Relaxed structures from a DFT study of O at the coincidence interface of Cu(111) with Ru(0001)

They can include metastable forms and reference structures, such as a clean host or a free molecule. Learned potentials proposed many of the starting structures, and made any amorphous part.

A periodic cell (Cu91ORu48), relaxed in r2SCAN with the first 25 atoms held:
140
Lattice="8.8487 2.1895 0 -6.3205 6.5684 0 0 0 23.3596" pbc="T T T"
Ru 1.865 1.82 19.224
Ru -0.64 2.51 19.224
Ru 6.286 2.876 19.211
Ru 3.736 3.631 19.201
Ru 1.248 4.398 19.211
Ru -1.245 5.075 19.206
Ru 5.706 5.415 19.201
Ru -3.764 5.81 19.211
Ru 3.176 6.228 19.201
Ru -6.305 6.564 19.224
Ru 0.625 6.946 19.206
Ru -1.931 7.631 19.206
Cu 0.414 1.442 21.442
Cu 3.009 1.428 21.478
Cu 5.542 1.465 21.459
Cu 1.751 3.516 21.503
Cu -0.872 3.696 21.478
Cu 6.797 3.752 21.503
Cu 0.398 5.747 21.459
Cu -4.779 5.815 21.503
Cu -2.171 5.871 21.459
Cu 1.633 7.959 21.478
Cu 4.341 3.645 21.597
Cu -3.459 3.742 21.597
Cu 2.886 5.696 21.597
Cu 1.701 0.703 0.168
Cu -2.105 2.892 0.217
Cu 0.409 2.862 0.168
Cu 2.98 2.867 0.212
Cu 5.541 2.863 0.223
Cu 8.035 2.856 0.166
Cu 1.661 5.017 0.225
Cu -3.376 5.111 0.232
Cu -0.861 5.069 0.187
Cu 0.439 7.221 0.181
Cu 2.95 7.232 0.213
Cu -2.075 7.27 0.184
Cu 4.225 5.06 0.273
Cu -0.817 2.097 2.243
Cu 1.708 2.117 2.241
Cu 6.791 2.097 2.248
Cu -5.855 6.489 2.24
Cu -0.813 6.491 2.244
Cu 4.253 2.12 2.259
Cu -2.088 4.305 2.268
Cu 0.427 4.287 2.252
Cu 2.971 4.294 2.279
Cu 5.513 4.297 2.285
Cu -3.335 6.517 2.259
Cu 1.718 6.476 2.254
Cu 4.248 6.497 2.284
Cu 0.476 1.341 4.298
Cu 3 1.369 4.312
Cu -3.32 3.54 4.342
Cu -0.803 3.524 4.309
Cu 1.722 3.537 4.311
Cu 4.259 3.547 4.331
Cu 6.797 3.53 4.316
Cu -4.57 5.738 4.316
Cu -2.057 5.736 4.309
Cu 0.467 5.724 4.294
Cu 3.002 5.729 4.32
Cu -0.789 7.924 4.3
Cu 1.748 7.914 4.297
Cu -0.778 4.954 6.341
Cu 1.749 4.971 6.35
Cu 0.496 7.162 6.331
Cu 1.782 0.601 6.371
Cu 0.481 2.746 6.356
Cu -2.039 2.757 6.392
Cu 2.999 2.804 6.383
Cu 5.538 2.788 6.367
Cu 8.086 2.769 6.362
Cu -3.283 4.972 6.391
Cu 4.277 4.979 6.404
Cu -2.035 7.173 6.354
Cu 3.047 7.169 6.353
Cu 6.804 2.029 8.387
Cu 4.246 2.055 8.398
Cu 0.51 4.14 8.35
Cu -2 4.163 8.441
Cu -5.745 6.428 8.4
Cu -0.751 6.38 8.355
Cu 1.815 6.436 8.357
Cu -0.765 1.976 8.47
Cu 1.774 2.02 8.471
Cu 3.015 4.25 8.472
Cu 5.537 4.211 8.469
Cu -3.243 6.395 8.452
Cu 4.338 6.418 8.464
Cu 0.614 5.508 10.233
Cu -0.905 7.842 10.325
Cu 1.871 7.986 10.325
Cu 3.013 1.169 10.55
Cu -0.657 3.416 10.53
Cu 6.754 3.46 10.531
Cu -1.938 5.527 10.469
Cu 3.127 5.72 10.528
Cu 0.523 1.305 10.578
Cu -3.233 3.429 10.594
Cu 1.865 3.447 10.556
Cu 4.26 3.443 10.558
Cu -4.493 5.64 10.556
O 0.598 6.967 11.599
Ru 1.47 0.364 12.819
Ru -1.025 1.114 12.83
Ru 3.367 2.213 12.83
Ru 0.802 2.902 12.818
Ru -1.718 3.661 12.831
Ru 5.284 4.017 12.837
Ru 2.738 4.685 12.827
Ru 0.157 5.39 12.803
Ru -2.385 6.232 12.831
Ru 4.605 6.559 12.834
Ru 2.176 7.294 12.817
Ru 5.838 1.528 12.851
Ru 4.412 1.095 14.929
Ru 1.882 1.821 14.941
Ru 6.308 2.918 14.949
Ru 1.245 4.378 14.921
Ru -1.28 5.103 14.917
Ru 3.149 6.194 14.94
Ru 2.518 8.742 14.936
Ru -0.65 2.549 14.965
Ru 3.782 3.649 14.97
Ru 5.672 5.465 14.963
Ru -3.808 5.828 14.964
Ru 0.625 6.925 14.968
Ru 3.358 2.174 17.095
Ru 0.831 2.915 17.095
Ru 7.786 3.266 17.12
Ru -1.693 3.64 17.098
Ru 5.254 3.993 17.115
Ru 2.722 4.739 17.127
Ru 0.195 5.463 17.084
Ru -2.32 6.191 17.095
Ru 4.631 6.554 17.113
Ru -4.852 6.922 17.098
Ru 2.1 7.288 17.11
Ru -0.437 8.011 17.092

A periodic cell (Cu91ORu48), relaxed in r2SCAN with the first 25 atoms held:
140
Lattice="8.8487 2.1895 0 -6.3205 6.5684 0 0 0 23.3596" pbc="T T T"
Ru 1.865 1.82 19.224
Ru -0.64 2.51 19.224
Ru 6.286 2.876 19.211
Ru 3.736 3.631 19.201
Ru 1.248 4.398 19.211
Ru -1.245 5.075 19.206
Ru 5.706 5.415 19.201
Ru -3.764 5.81 19.211
Ru 3.176 6.228 19.201
Ru -6.305 6.564 19.224
Ru 0.625 6.946 19.206
Ru -1.931 7.631 19.206
Cu 0.414 1.442 21.442
Cu 3.009 1.428 21.478
Cu 5.542 1.465 21.459
Cu 1.751 3.516 21.503
Cu -0.872 3.696 21.478
Cu 6.797 3.752 21.503
Cu 0.398 5.747 21.459
Cu -4.779 5.815 21.503
Cu -2.171 5.871 21.459
Cu 1.633 7.959 21.478
Cu 4.341 3.645 21.597
Cu -3.459 3.742 21.597
Cu 2.886 5.696 21.597
Cu 1.682 0.735 0.167
Cu -2.122 2.921 0.213
Cu 0.393 2.894 0.167
Cu 2.963 2.9 0.214
Cu 5.524 2.892 0.225
Cu 8.017 2.887 0.167
Cu -3.396 5.143 0.225
Cu -0.879 5.099 0.183
Cu 1.642 5.051 0.224
Cu -2.093 7.302 0.183
Cu 0.421 7.252 0.183
Cu 2.93 7.264 0.213
Cu 4.207 5.092 0.272
Cu -0.852 2.159 2.241
Cu 1.673 2.179 2.241
Cu -0.847 6.55 2.24
Cu -5.892 6.552 2.241
Cu 4.219 2.179 2.258
Cu 6.758 2.155 2.25
Cu 0.393 4.349 2.25
Cu -2.125 4.365 2.258
Cu 2.936 4.357 2.28
Cu 5.479 4.354 2.28
Cu 1.683 6.537 2.258
Cu -3.372 6.576 2.251
Cu 4.211 6.559 2.28
Cu 0.42 1.44 4.3
Cu 5.481 1.438 4.296
Cu 2.945 1.457 4.303
Cu -3.374 3.624 4.327
Cu -0.857 3.618 4.303
Cu 1.669 3.632 4.312
Cu 4.208 3.634 4.327
Cu 6.745 3.615 4.311
Cu -4.628 5.83 4.311
Cu -2.11 5.823 4.296
Cu 0.417 5.814 4.296
Cu 2.953 5.821 4.326
Cu 1.7 8.002 4.303
Cu -0.845 5.08 6.337
Cu -2.109 7.286 6.336
Cu 0.434 7.28 6.337
Cu 1.69 0.727 6.362
Cu -2.111 2.865 6.371
Cu 0.407 2.893 6.362
Cu 2.926 2.921 6.372
Cu 5.47 2.892 6.36
Cu 8.022 2.888 6.362
Cu -3.358 5.083 6.36
Cu 1.686 5.099 6.36
Cu 4.215 5.088 6.403
Cu 2.984 7.289 6.372
Cu 4.149 2.186 8.381
Cu 6.755 2.181 8.383
Cu -2.083 4.288 8.381
Cu 0.432 4.344 8.384
Cu -3.381 6.548 8.38
Cu -0.838 6.548 8.357
Cu 1.741 6.598 8.383
Cu -0.836 2.137 8.452
Cu 1.662 2.183 8.451
Cu 5.46 4.324 8.465
Cu 2.936 4.395 8.466
Cu 4.259 6.544 8.466
Cu -5.868 6.564 8.452
Cu 5.403 1.62 10.313
Cu -2.218 5.658 10.31
Cu 0.622 5.8 10.313
Cu 2.878 1.352 10.481
Cu -0.727 3.607 10.485
Cu 1.739 3.626 10.544
Cu 6.724 3.676 10.544
Cu -4.657 5.776 10.544
Cu 1.653 8.118 10.486
Cu 0.425 1.439 10.583
Cu -3.334 3.555 10.565
Cu 4.135 3.638 10.563
Cu 3.002 5.885 10.565
O -0.843 6.547 11.445
Ru 1.481 0.367 12.819
Ru 3.367 2.206 12.812
Ru 0.815 2.888 12.818
Ru 7.814 3.239 12.818
Ru -1.72 3.602 12.814
Ru 5.293 3.998 12.828
Ru 2.73 4.691 12.829
Ru 4.612 6.562 12.829
Ru 2.141 7.257 12.815
Ru 0.216 5.427 12.861
Ru -2.342 6.187 12.862
Ru -0.405 8.019 12.864
Ru 1.895 1.805 14.94
Ru -0.639 2.533 14.94
Ru -1.276 5.075 14.944
Ru 0.644 6.91 14.945
Ru -1.906 7.654 14.944
Ru 2.526 8.732 14.942
Ru 6.319 2.912 14.953
Ru 3.791 3.633 14.952
Ru 1.272 4.347 14.953
Ru 5.678 5.451 14.952
Ru -3.809 5.813 14.953
Ru 3.16 6.176 14.954
Ru 3.361 2.171 17.107
Ru 0.832 2.902 17.105
Ru 7.79 3.258 17.105
Ru -1.69 3.623 17.106
Ru 5.256 3.985 17.122
Ru 2.73 4.733 17.121
Ru 0.205 5.454 17.081
Ru -2.32 6.184 17.081
Ru 4.64 6.547 17.122
Ru -4.845 6.915 17.108
Ru 2.105 7.282 17.106
Ru -0.427 8.006 17.081

A periodic cell (Cu90ORu48), relaxed in r2SCAN with the first 25 atoms held:
139
Lattice="8.8487 2.1895 0 -6.3205 6.5684 0 0 0 23.3596" pbc="T T T"
Ru 1.865 1.82 19.224
Ru -0.64 2.51 19.224
Ru 6.286 2.876 19.211
Ru 3.736 3.631 19.201
Ru 1.248 4.398 19.211
Ru -1.245 5.075 19.206
Ru 5.706 5.415 19.201
Ru -3.764 5.81 19.211
Ru 3.176 6.228 19.201
Ru -6.305 6.564 19.224
Ru 0.625 6.946 19.206
Ru -1.931 7.631 19.206
Cu 0.414 1.442 21.442
Cu 3.009 1.428 21.478
Cu 5.542 1.465 21.459
Cu 1.751 3.516 21.503
Cu -0.872 3.696 21.478
Cu 6.797 3.752 21.503
Cu 0.398 5.747 21.459
Cu -4.779 5.815 21.503
Cu -2.171 5.871 21.459
Cu 1.633 7.959 21.478
Cu 4.341 3.645 21.597
Cu -3.459 3.742 21.597
Cu 2.886 5.696 21.597
Cu 1.71 0.708 0.179
Cu -2.093 2.896 0.223
Cu 0.42 2.869 0.178
Cu 2.989 2.873 0.222
Cu 5.549 2.867 0.23
Cu 8.044 2.862 0.175
Cu 1.672 5.025 0.235
Cu -3.366 5.116 0.24
Cu -0.849 5.074 0.195
Cu 0.449 7.226 0.191
Cu 2.959 7.239 0.223
Cu -2.066 7.274 0.192
Cu 4.235 5.067 0.28
Cu -0.797 2.109 2.26
Cu 1.728 2.128 2.264
Cu 4.271 2.127 2.275
Cu 6.809 2.106 2.265
Cu -2.065 4.315 2.277
Cu 0.45 4.3 2.271
Cu 2.992 4.308 2.295
Cu 5.533 4.305 2.295
Cu -5.838 6.503 2.263
Cu -3.317 6.525 2.277
Cu -0.793 6.501 2.261
Cu 1.737 6.489 2.276
Cu 4.265 6.511 2.299
Cu 0.502 1.364 4.336
Cu 3.026 1.38 4.34
Cu -0.771 3.544 4.329
Cu 6.825 3.543 4.336
Cu -3.292 3.556 4.347
Cu 1.756 3.557 4.338
Cu 4.287 3.56 4.346
Cu -2.029 5.748 4.33
Cu 0.496 5.742 4.325
Cu -4.548 5.757 4.346
Cu 3.03 5.75 4.35
Cu -0.763 7.934 4.326
Cu 1.774 7.932 4.33
Cu 1.804 0.62 6.419
Cu -2.002 2.783 6.396
Cu 0.527 2.796 6.398
Cu 3.044 2.815 6.415
Cu 5.573 2.801 6.385
Cu 8.125 2.794 6.405
Cu -3.253 4.987 6.407
Cu -0.738 4.975 6.378
Cu 1.79 4.996 6.388
Cu 4.317 4.997 6.414
Cu -2.003 7.18 6.389
Cu 0.533 7.182 6.374
Cu 3.075 7.196 6.405
Cu 6.867 2.047 8.423
Cu 4.311 2.051 8.444
Cu 0.568 4.23 8.443
Cu -0.688 6.406 8.404
Cu 1.852 6.467 8.424
Cu -0.697 2.031 8.466
Cu 1.813 2.05 8.502
Cu -1.961 4.195 8.457
Cu 5.582 4.232 8.459
Cu 3.068 4.27 8.487
Cu -5.757 6.431 8.514
Cu -3.219 6.402 8.477
Cu 4.362 6.439 8.484
Cu 0.707 5.706 10.409
Cu -0.814 7.791 10.402
Cu -0.581 3.478 10.549
Cu 4.301 3.452 10.549
Cu 6.82 3.581 10.457
Cu -1.831 5.561 10.5
Cu 3.063 1.188 10.551
Cu 0.572 1.32 10.574
Cu -3.208 3.479 10.586
Cu 1.897 3.51 10.572
Cu -4.473 5.672 10.564
Cu 3.141 5.777 10.555
O 0.964 8.357 11.361
Ru 2.101 7.273 12.7
Ru 1.502 0.372 12.803
Ru 3.373 2.212 12.829
Ru 0.805 2.889 12.821
Ru 7.799 3.262 12.815
Ru -1.722 3.654 12.826
Ru 5.265 4.035 12.828
Ru 2.712 4.709 12.824
Ru 0.157 5.416 12.81
Ru -2.357 6.242 12.839
Ru 4.594 6.562 12.823
Ru -0.41 8.027 12.887
Ru 4.395 1.089 14.949
Ru 1.88 1.817 14.943
Ru 3.78 3.647 14.948
Ru 1.25 4.374 14.922
Ru -1.287 5.097 14.925
Ru -3.814 5.823 14.942
Ru 3.151 6.189 14.943
Ru 0.632 6.913 14.92
Ru 2.525 8.737 14.932
Ru -0.65 2.549 14.95
Ru 6.307 2.917 14.959
Ru 5.674 5.462 14.962
Ru 3.357 2.177 17.102
Ru 0.83 2.911 17.099
Ru 7.788 3.267 17.099
Ru -1.694 3.634 17.105
Ru 5.25 3.994 17.121
Ru 2.721 4.738 17.116
Ru 0.196 5.464 17.079
Ru -2.32 6.188 17.082
Ru 4.631 6.553 17.119
Ru -4.85 6.919 17.105
Ru 2.1 7.281 17.092
Ru -0.436 8.005 17.079

A periodic cell (Cu91ORu48), relaxed in r2SCAN with the first 25 atoms held:
140
Lattice="8.8487 2.1895 0 -6.3205 6.5684 0 0 0 23.3596" pbc="T T T"
Ru 1.865 1.82 19.224
Ru -0.64 2.51 19.224
Ru 6.286 2.876 19.211
Ru 3.736 3.631 19.201
Ru 1.248 4.398 19.211
Ru -1.245 5.075 19.206
Ru 5.706 5.415 19.201
Ru -3.764 5.81 19.211
Ru 3.176 6.228 19.201
Ru -6.305 6.564 19.224
Ru 0.625 6.946 19.206
Ru -1.931 7.631 19.206
Cu 0.414 1.442 21.442
Cu 3.009 1.428 21.478
Cu 5.542 1.465 21.459
Cu 1.751 3.516 21.503
Cu -0.872 3.696 21.478
Cu 6.797 3.752 21.503
Cu 0.398 5.747 21.459
Cu -4.779 5.815 21.503
Cu -2.171 5.871 21.459
Cu 1.633 7.959 21.478
Cu 4.341 3.645 21.597
Cu -3.459 3.742 21.597
Cu 2.886 5.696 21.597
Cu 1.68 0.677 0.169
Cu 0.388 2.835 0.167
Cu 2.96 2.84 0.21
Cu 5.519 2.835 0.223
Cu 8.014 2.83 0.166
Cu -2.126 2.865 0.216
Cu -0.881 5.044 0.183
Cu 1.641 4.991 0.22
Cu -3.397 5.086 0.232
Cu -2.095 7.244 0.184
Cu 0.419 7.196 0.18
Cu 2.93 7.208 0.21
Cu 4.205 5.034 0.27
Cu -0.857 2.047 2.242
Cu 1.667 2.066 2.239
Cu 0.388 4.239 2.245
Cu -5.897 6.439 2.241
Cu -0.851 6.443 2.242
Cu 6.751 2.048 2.252
Cu 4.212 2.067 2.257
Cu 2.932 4.244 2.272
Cu 5.473 4.244 2.281
Cu -2.125 4.256 2.261
Cu 1.679 6.429 2.25
Cu 4.208 6.448 2.279
Cu -3.377 6.465 2.256
Cu 0.412 1.265 4.301
Cu 2.934 1.286 4.305
Cu -0.86 3.452 4.302
Cu 1.663 3.463 4.3
Cu 4.201 3.467 4.323
Cu 6.735 3.458 4.324
Cu -4.632 5.661 4.315
Cu -2.112 5.664 4.301
Cu 0.412 5.656 4.288
Cu 2.945 5.657 4.311
Cu 5.475 5.656 4.325
Cu 1.688 7.842 4.302
Cu -0.85 7.854 4.302
Cu -0.842 4.86 6.329
Cu 1.677 4.873 6.334
Cu -2.123 7.082 6.344
Cu 0.416 7.07 6.335
Cu 1.68 0.488 6.376
Cu 0.402 2.65 6.351
Cu -2.116 2.671 6.392
Cu 2.92 2.683 6.358
Cu 5.456 2.692 6.386
Cu 7.996 2.669 6.378
Cu -3.346 4.883 6.37
Cu 4.212 4.879 6.368
Cu 2.961 7.069 6.357
Cu 0.438 4.032 8.35
Cu -0.889 6.286 8.323
Cu 1.665 1.876 8.45
Cu 4.161 1.917 8.432
Cu 6.689 1.897 8.42
Cu -2.067 4.065 8.439
Cu 2.944 4.083 8.38
Cu -5.899 6.28 8.447
Cu -3.367 6.291 8.448
Cu 1.697 6.294 8.367
Cu 4.278 6.32 8.39
Cu -0.867 1.861 8.463
Cu 5.452 4.101 8.477
Cu 0.255 5.453 10.224
Cu 3.2 5.488 10.32
Cu -0.977 7.614 10.435
Cu 1.591 7.835 10.434
Cu -0.748 3.255 10.521
Cu 1.782 3.293 10.473
Cu -2.136 5.398 10.491
Cu -4.656 5.534 10.534
Cu 0.412 1.146 10.569
Cu 2.911 1.058 10.57
Cu 4.209 3.269 10.563
Cu 6.653 3.293 10.562
Cu 5.57 5.48 10.587
O 1.676 5.957 11.454
Ru 1.478 0.366 12.815
Ru -1.021 1.102 12.833
Ru 5.912 1.509 12.827
Ru 3.367 2.21 12.827
Ru 0.807 2.893 12.792
Ru -1.711 3.687 12.827
Ru 5.28 4.026 12.83
Ru -4.197 4.388 12.82
Ru 2.745 4.726 12.814
Ru -2.327 6.258 12.829
Ru 0.188 5.482 12.859
Ru 2.123 7.318 12.909
Ru 4.424 1.106 14.929
Ru 1.893 1.836 14.938
Ru -0.641 2.562 14.946
Ru 1.257 4.374 14.939
Ru -1.282 5.111 14.937
Ru -3.796 5.84 14.939
Ru 0.006 0.027 14.975
Ru 6.32 2.931 14.952
Ru 3.793 3.655 14.953
Ru 5.68 5.472 14.96
Ru 3.173 6.201 14.966
Ru 0.626 6.946 14.953
Ru 3.362 2.181 17.102
Ru 0.834 2.915 17.107
Ru 7.785 3.274 17.116
Ru -1.686 3.642 17.106
Ru 5.256 3.999 17.122
Ru -4.205 4.372 17.122
Ru 2.731 4.739 17.113
Ru 0.197 5.472 17.08
Ru -2.314 6.2 17.085
Ru -4.839 6.927 17.107
Ru 2.105 7.298 17.105
Ru -0.433 8.02 17.088

A periodic cell (Cu90ORu48), relaxed in r2SCAN with the first 25 atoms held:
139
Lattice="8.8487 2.1895 0 -6.3205 6.5684 0 0 0 23.3596" pbc="T T T"
Ru 1.865 1.82 19.224
Ru -0.64 2.51 19.224
Ru 6.286 2.876 19.211
Ru 3.736 3.631 19.201
Ru 1.248 4.398 19.211
Ru -1.245 5.075 19.206
Ru 5.706 5.415 19.201
Ru -3.764 5.81 19.211
Ru 3.176 6.228 19.201
Ru -6.305 6.564 19.224
Ru 0.625 6.946 19.206
Ru -1.931 7.631 19.206
Cu 0.414 1.442 21.442
Cu 3.009 1.428 21.478
Cu 5.542 1.465 21.459
Cu 1.751 3.516 21.503
Cu -0.872 3.696 21.478
Cu 6.797 3.752 21.503
Cu 0.398 5.747 21.459
Cu -4.779 5.815 21.503
Cu -2.171 5.871 21.459
Cu 1.633 7.959 21.478
Cu 4.341 3.645 21.597
Cu -3.459 3.742 21.597
Cu 2.886 5.696 21.597
Cu 1.666 0.728 0.178
Cu -2.138 2.914 0.224
Cu 0.377 2.886 0.176
Cu 2.946 2.893 0.224
Cu 5.505 2.885 0.238
Cu 7.999 2.881 0.179
Cu 1.628 5.045 0.231
Cu -3.412 5.135 0.236
Cu -0.895 5.094 0.192
Cu 0.403 7.247 0.192
Cu -2.11 7.294 0.195
Cu 2.914 7.258 0.221
Cu 4.192 5.086 0.281
Cu -0.882 2.147 2.262
Cu 6.723 2.144 2.273
Cu 1.642 2.164 2.262
Cu 4.185 2.163 2.28
Cu 0.363 4.338 2.263
Cu 2.907 4.345 2.293
Cu 5.448 4.343 2.301
Cu -2.153 4.353 2.278
Cu -5.923 6.538 2.261
Cu -0.879 6.538 2.263
Cu 1.65 6.526 2.273
Cu 4.181 6.548 2.299
Cu -3.405 6.562 2.275
Cu 0.373 1.416 4.332
Cu 2.896 1.433 4.341
Cu 5.431 1.421 4.332
Cu -0.896 3.602 4.331
Cu 1.628 3.612 4.33
Cu 6.699 3.6 4.343
Cu -4.675 5.811 4.348
Cu -2.156 5.805 4.332
Cu 0.371 5.796 4.323
Cu 2.906 5.802 4.342
Cu 1.65 7.985 4.329
Cu -3.417 3.613 4.354
Cu 4.163 3.614 4.351
Cu 1.628 0.695 6.419
Cu -2.165 2.861 6.4
Cu 0.36 2.863 6.392
Cu 2.872 2.892 6.406
Cu 5.412 2.873 6.404
Cu 7.953 2.854 6.407
Cu -3.42 5.07 6.414
Cu -0.905 5.058 6.38
Cu 1.63 5.07 6.384
Cu 4.158 5.068 6.415
Cu -2.176 7.263 6.391
Cu 0.369 7.254 6.371
Cu 2.912 7.257 6.404
Cu -0.917 2.086 8.446
Cu 0.362 4.337 8.418
Cu -0.933 6.521 8.401
Cu 1.648 6.551 8.423
Cu 6.642 2.124 8.462
Cu 1.601 2.15 8.5
Cu 4.092 2.151 8.45
Cu -2.172 4.318 8.461
Cu 5.4 4.316 8.48
Cu 2.881 4.359 8.48
Cu -5.943 6.511 8.504
Cu -3.423 6.504 8.493
Cu 4.18 6.521 8.49
Cu -0.837 3.475 10.388
Cu 0.4 5.913 10.366
Cu 2.804 1.308 10.544
Cu 5.238 1.4 10.452
Cu 1.641 3.671 10.546
Cu 1.517 8.073 10.543
Cu 0.357 1.384 10.59
Cu 4.059 3.579 10.588
Cu 6.596 3.588 10.562
Cu -4.668 5.725 10.569
Cu 5.41 5.712 10.552
Cu 2.882 5.877 10.57
O -1.223 5.132 11.507
Ru -2.378 6.266 12.693
Ru 1.484 0.376 12.809
Ru 3.4 2.188 12.823
Ru 0.847 2.86 12.828
Ru 7.814 3.263 12.819
Ru -1.719 3.6 12.793
Ru 5.291 4.014 12.834
Ru 2.731 4.698 12.839
Ru 0.257 5.454 12.849
Ru 4.587 6.55 12.825
Ru 2.126 7.248 12.837
Ru -0.355 8.041 12.824
Ru -0.641 2.54 14.933
Ru 1.27 4.359 14.945
Ru 5.69 5.461 14.937
Ru -3.773 5.823 14.905
Ru 0.639 6.911 14.924
Ru -1.893 7.634 14.886
Ru 2.536 8.738 14.94
Ru 1.904 1.808 14.953
Ru 6.322 2.906 14.955
Ru 3.798 3.636 14.958
Ru -1.269 5.089 14.966
Ru 3.169 6.181 14.975
Ru 3.372 2.166 17.093
Ru 0.836 2.902 17.111
Ru 7.792 3.262 17.093
Ru -1.688 3.628 17.106
Ru 5.262 3.992 17.11
Ru 2.731 4.731 17.111
Ru 0.205 5.463 17.087
Ru -2.316 6.191 17.081
Ru 4.644 6.553 17.13
Ru -4.838 6.911 17.092
Ru 2.102 7.285 17.094
Ru -0.43 8.004 17.09

A periodic cell (Cu91ORu48), relaxed in r2SCAN with the first 25 atoms held:
140
Lattice="8.8487 2.1895 0 -6.3205 6.5684 0 0 0 23.3596" pbc="T T T"
Ru 1.865 1.82 19.224
Ru -0.64 2.51 19.224
Ru 6.286 2.876 19.211
Ru 3.736 3.631 19.201
Ru 1.248 4.398 19.211
Ru -1.245 5.075 19.206
Ru 5.706 5.415 19.201
Ru -3.764 5.81 19.211
Ru 3.176 6.228 19.201
Ru -6.305 6.564 19.224
Ru 0.625 6.946 19.206
Ru -1.931 7.631 19.206
Cu 0.414 1.442 21.442
Cu 3.009 1.428 21.478
Cu 5.542 1.465 21.459
Cu 1.751 3.516 21.503
Cu -0.872 3.696 21.478
Cu 6.797 3.752 21.503
Cu 0.398 5.747 21.459
Cu -4.779 5.815 21.503
Cu -2.171 5.871 21.459
Cu 1.633 7.959 21.478
Cu 4.341 3.645 21.597
Cu -3.459 3.742 21.597
Cu 2.886 5.696 21.597
Cu 1.683 0.735 0.168
Cu -2.12 2.92 0.215
Cu 0.394 2.894 0.168
Cu 2.962 2.9 0.214
Cu 5.524 2.89 0.224
Cu 8.018 2.889 0.168
Cu -3.393 5.142 0.225
Cu -0.878 5.101 0.181
Cu 1.644 5.053 0.225
Cu -2.091 7.302 0.181
Cu 0.423 7.252 0.18
Cu 2.932 7.266 0.215
Cu 4.208 5.092 0.269
Cu -0.847 2.159 2.246
Cu 1.673 2.178 2.246
Cu 6.758 2.156 2.248
Cu 0.396 4.351 2.248
Cu -5.891 6.555 2.247
Cu -3.371 6.574 2.249
Cu -0.845 6.55 2.239
Cu 4.217 2.175 2.257
Cu -2.117 4.362 2.258
Cu 2.936 4.359 2.275
Cu 5.479 4.351 2.275
Cu 1.684 6.543 2.258
Cu 4.215 6.559 2.276
Cu 0.423 1.44 4.321
Cu 2.942 1.445 4.307
Cu 5.482 1.439 4.293
Cu -3.364 3.626 4.315
Cu -0.841 3.619 4.308
Cu 1.675 3.631 4.311
Cu 4.208 3.628 4.315
Cu 6.748 3.619 4.311
Cu -4.627 5.828 4.311
Cu -2.106 5.821 4.293
Cu 0.421 5.817 4.293
Cu 2.952 5.826 4.315
Cu 1.697 8.014 4.308
Cu -0.836 5.082 6.338
Cu -2.106 7.28 6.338
Cu 0.433 7.282 6.338
Cu 1.689 0.715 6.39
Cu -2.088 2.888 6.363
Cu 0.422 2.893 6.39
Cu 2.937 2.892 6.361
Cu 5.478 2.884 6.353
Cu 8.019 2.899 6.389
Cu -3.35 5.092 6.353
Cu 1.68 5.099 6.352
Cu 4.218 5.088 6.354
Cu 2.958 7.296 6.363
Cu 4.176 2.152 8.407
Cu 6.74 2.158 8.423
Cu -2.063 4.327 8.41
Cu 2.87 4.329 8.364
Cu 5.553 4.296 8.367
Cu 0.424 4.37 8.426
Cu -3.348 6.543 8.424
Cu -0.834 6.546 8.35
Cu 1.702 6.593 8.407
Cu 4.243 6.637 8.366
Cu -0.826 2.149 8.487
Cu 1.671 2.169 8.486
Cu -5.88 6.565 8.487
O 4.219 5.088 9.621
Cu 5.382 1.398 10.407
Cu -2.006 5.748 10.412
Cu 0.45 5.929 10.412
Cu 2.895 1.302 10.528
Cu -0.687 3.641 10.532
Cu 1.609 8.131 10.53
Cu 0.428 1.438 10.598
Cu 6.693 3.619 10.554
Cu 1.709 3.677 10.554
Cu -4.588 5.777 10.555
Cu 4.107 3.43 10.68
Cu -3.139 3.631 10.684
Cu 2.848 6.015 10.685
Ru 1.472 0.366 12.82
Ru 3.389 2.184 12.84
Ru 0.819 2.883 12.819
Ru 7.815 3.246 12.82
Ru -1.711 3.634 12.842
Ru 0.19 5.412 12.831
Ru -2.346 6.212 12.831
Ru 2.11 7.247 12.841
Ru -0.382 8.009 12.83
Ru 5.293 4.009 12.859
Ru 2.739 4.686 12.86
Ru 4.603 6.557 12.862
Ru 1.89 1.806 14.947
Ru -0.639 2.528 14.946
Ru 6.317 2.9 14.946
Ru 1.263 4.356 14.946
Ru -1.272 5.09 14.922
Ru -3.799 5.816 14.948
Ru 0.628 6.907 14.922
Ru -1.896 7.645 14.92
Ru 2.528 8.736 14.949
Ru 3.791 3.632 14.97
Ru 5.678 5.452 14.971
Ru 3.159 6.177 14.973
Ru 3.364 2.165 17.103
Ru 0.834 2.905 17.1
Ru 7.787 3.258 17.102
Ru -1.687 3.629 17.103
Ru 5.259 3.985 17.122
Ru 2.727 4.731 17.12
Ru 0.2 5.46 17.079
Ru -2.314 6.186 17.08
Ru 4.639 6.55 17.121
Ru -4.845 6.914 17.103
Ru 2.098 7.282 17.103
Ru -0.429 8.001 17.081
